Relaxed surfaces of WPt3 (C2/m)

Miller indices refer to the conventional cell with roughly a = 8.9 Å, b = 3.9 Å, c = 21.2 Å, beta = 94.8°. A slab's termination, or an adsorbate's site, needn't be the most stable one. Unless it was free, the lattice is the bulk crystal's, which may come from another functional.

A (001) slab (18 Pt and 6 W atoms), relaxed in r2SCAN with the first 14 atoms held:
24
Lattice="3.9227 0 0 -1.9614 4.4143 0 0 0 34.9002" pbc="T T F"
Pt 1.961 1.662 11.751
Pt 0 3.462 12.674
W 0 0.827 13.457
Pt 1.961 2.568 14.401
Pt 1.961 0.005 15.265
W 0 1.765 16.077
Pt 1.961 3.509 17.027
Pt 1.961 0.849 17.884
Pt 0 2.651 18.785
W 0 0 19.641
Pt 1.961 1.763 20.496
Pt 0 3.565 21.397
Pt 0 0.905 22.254
W 1.961 2.649 23.205
Pt 0 1.643 7.501
Pt 1.961 3.512 8.264
W 1.961 0.838 9.082
Pt 0 2.622 9.996
Pt 0 0.001 10.841
Pt 0 4.388 23.984
Pt 0 1.814 24.859
W 1.961 3.537 25.848
Pt 1.961 0.919 26.596
Pt 0 2.778 27.428

A (100) slab (54 Pt and 18 W atoms), relaxed in r2SCAN:
72
Lattice="3.9227 0 0 0 21.1578 0 0 0 27.8424" pbc="T T F"
Pt 0 15.478 7.474
Pt 0 0.123 7.921
Pt 1.961 10.934 7.852
Pt 0 6.499 8.191
W 1.961 17.041 8.262
Pt 0 18.754 8.43
Pt 1.961 2.136 8.514
Pt 0 12.916 8.507
Pt 1.961 8.448 8.808
Pt 0 4 9.178
W 1.961 14.596 9.226
W 0 10.263 9.512
W 1.961 20.814 9.514
W 1.961 5.923 9.871
Pt 0 16.514 9.987
Pt 0 1.516 10.229
Pt 1.961 12.068 10.257
Pt 0 7.714 10.601
Pt 1.961 18.326 10.629
W 1.961 3.36 10.907
Pt 0 13.945 11.076
Pt 1.961 9.542 11.349
Pt 0 20.087 11.324
Pt 0 5.093 11.663
Pt 1.961 15.733 11.806
Pt 1.961 0.716 12.068
Pt 0 11.298 12.1
Pt 1.961 6.872 12.418
W 0 17.486 12.489
Pt 0 2.532 12.801
Pt 1.961 13.168 12.902
Pt 0 8.812 13.214
Pt 1.961 19.352 13.24
Pt 1.961 4.346 13.564
W 0 14.966 13.609
W 0 0 13.921
W 1.961 10.579 13.921
W 0 6.192 14.234
Pt 1.961 16.811 14.279
Pt 1.961 1.806 14.603
Pt 0 12.346 14.629
Pt 1.961 7.99 14.94
Pt 0 18.626 15.042
W 0 3.671 15.353
Pt 1.961 14.286 15.424
Pt 0 9.86 15.743
Pt 1.961 20.442 15.774
Pt 1.961 5.424 16.036
Pt 0 16.064 16.179
Pt 0 1.071 16.518
Pt 1.961 11.616 16.494
Pt 0 7.213 16.766
W 1.961 17.798 16.935
Pt 1.961 2.832 17.213
Pt 0 13.444 17.241
Pt 1.961 9.09 17.585
Pt 0 19.642 17.614
Pt 0 4.643 17.855
W 1.961 15.235 17.971
W 1.961 0.344 18.329
W 0 10.895 18.33
W 1.961 6.561 18.617
Pt 0 17.158 18.665
Pt 1.961 12.71 19.035
Pt 0 8.242 19.336
Pt 1.961 19.021 19.328
Pt 0 2.404 19.413
W 1.961 4.117 19.58
Pt 0 14.659 19.651
Pt 0 21.035 19.921
Pt 1.961 10.224 19.99
Pt 0 5.68 20.368

A (20-1) slab (54 Pt and 18 W atoms), relaxed in r2SCAN with the first 30 atoms held:
72
Lattice="3.9227 0 0 1.9614 21.2732 0 0 0 28.4688" pbc="T T F"
Pt 1.961 2.136 11.747
Pt 3.923 9.275 11.743
Pt 1.961 16.363 11.732
Pt 3.923 6.459 12.266
Pt 1.961 13.668 12.345
W 3.923 20.7 12.305
Pt 3.923 3.764 12.879
Pt 1.961 10.852 12.868
Pt 3.923 17.991 12.864
Pt 3.923 1.058 13.376
Pt 1.961 8.177 13.432
Pt 3.923 15.265 13.456
W 1.961 5.45 13.928
Pt 1.961 19.623 13.942
Pt 3.923 12.52 14.01
W 1.961 2.732 14.518
W 3.923 9.777 14.494
W 1.961 16.822 14.469
Pt 3.923 7.034 14.978
Pt 3.923 21.204 15.045
W 1.961 14.104 15.059
Pt 3.923 4.289 15.531
Pt 1.961 11.377 15.556
Pt 3.923 18.496 15.612
Pt 3.923 1.563 16.124
Pt 1.961 8.702 16.119
Pt 3.923 15.79 16.109
Pt 1.961 5.886 16.643
Pt 3.923 13.095 16.722
W 1.961 20.127 16.682
Pt 3.923 2.638 7.567
Pt 1.961 6.918 8.047
W 1.961 21.235 8.206
Pt 1.961 4.254 8.52
Pt 3.923 11.328 8.617
Pt 1.961 18.461 8.561
Pt 1.961 1.462 8.791
Pt 3.923 8.703 9.037
Pt 1.961 15.826 9.095
Pt 3.923 20.084 9.446
W 3.923 6.026 9.598
Pt 1.961 13.165 9.635
W 3.923 17.382 9.957
W 3.923 3.355 10.091
W 1.961 10.35 10.113
Pt 1.961 7.629 10.645
Pt 3.923 0.497 10.699
W 3.923 14.639 10.668
Pt 1.961 4.857 11.182
Pt 3.923 11.985 11.192
Pt 1.961 19.092 11.276
Pt 1.961 3.167 17.184
Pt 3.923 10.254 17.223
Pt 1.961 17.427 17.176
Pt 3.923 7.562 17.792
Pt 1.961 14.687 17.792
Pt 1.961 0.559 18
W 3.923 4.884 18.316
Pt 1.961 11.915 18.326
Pt 3.923 19.027 18.284
W 3.923 2.207 18.747
W 1.961 9.192 18.866
W 3.923 16.37 18.909
Pt 1.961 20.605 19.25
Pt 1.961 6.383 19.355
W 3.923 13.503 19.388
Pt 1.961 3.656 19.819
Pt 3.923 10.846 19.925
Pt 1.961 17.814 19.92
Pt 3.923 8.217 20.37
Pt 1.961 15.23 20.413
Pt 1.961 12.644 20.928

A (10-1) slab (54 Pt and 18 W atoms), relaxed in r2SCAN:
72
Lattice="3.9227 0 0 0 22.2804 0 0 0 28.7713" pbc="T T F"
Pt 0 8.044 7.552
Pt 0 5.334 7.677
Pt 1.961 9.636 8.841
Pt 1.961 1.369 8.928
Pt 1.961 12.303 8.876
Pt 1.961 21.002 8.912
W 1.961 4.143 9.011
W 1.961 6.924 8.957
W 0 22.22 10.033
Pt 0 2.716 10.202
Pt 0 8.304 10.237
W 0 11.098 10.184
Pt 0 13.994 10.214
Pt 0 16.735 10.222
Pt 0 5.479 10.332
Pt 0 19.467 10.299
W 1.961 18.086 11.384
Pt 1.961 12.531 11.514
W 1.961 15.251 11.507
Pt 1.961 9.758 11.601
Pt 1.961 1.399 11.711
Pt 1.961 4.095 11.735
Pt 1.961 6.878 11.66
Pt 1.961 20.874 11.653
Pt 0 11.084 12.945
Pt 0 16.719 12.922
Pt 0 13.959 12.968
Pt 0 22.233 12.988
W 0 2.758 13.117
W 0 5.563 13.09
Pt 0 8.35 13.089
Pt 0 19.485 13.053
Pt 1.961 15.31 14.338
Pt 1.961 18.095 14.325
Pt 1.961 1.342 14.447
Pt 1.961 4.126 14.434
Pt 1.961 6.924 14.407
W 1.961 9.718 14.386
Pt 1.961 12.513 14.364
W 1.961 20.859 14.386
Pt 0 11.087 15.683
W 0 13.874 15.682
W 0 16.679 15.654
Pt 0 22.232 15.718
Pt 0 2.718 15.85
Pt 0 5.478 15.803
Pt 0 8.353 15.827
Pt 0 19.485 15.783
Pt 1.961 15.342 17.037
Pt 1.961 12.559 17.111
Pt 1.961 18.038 17.06
Pt 1.961 20.844 17.118
Pt 1.961 9.679 17.17
W 1.961 4.186 17.264
Pt 1.961 6.906 17.257
W 1.961 1.351 17.388
Pt 0 13.958 18.439
Pt 0 2.702 18.55
Pt 0 11.133 18.534
Pt 0 22.251 18.472
Pt 0 5.443 18.557
W 0 8.339 18.588
Pt 0 16.721 18.57
W 0 19.497 18.738
W 1.961 12.513 19.814
W 1.961 15.294 19.761
Pt 1.961 18.068 19.844
Pt 1.961 7.134 19.896
Pt 1.961 9.801 19.93
Pt 1.961 20.716 19.859
Pt 0 14.103 21.094
Pt 0 11.393 21.219
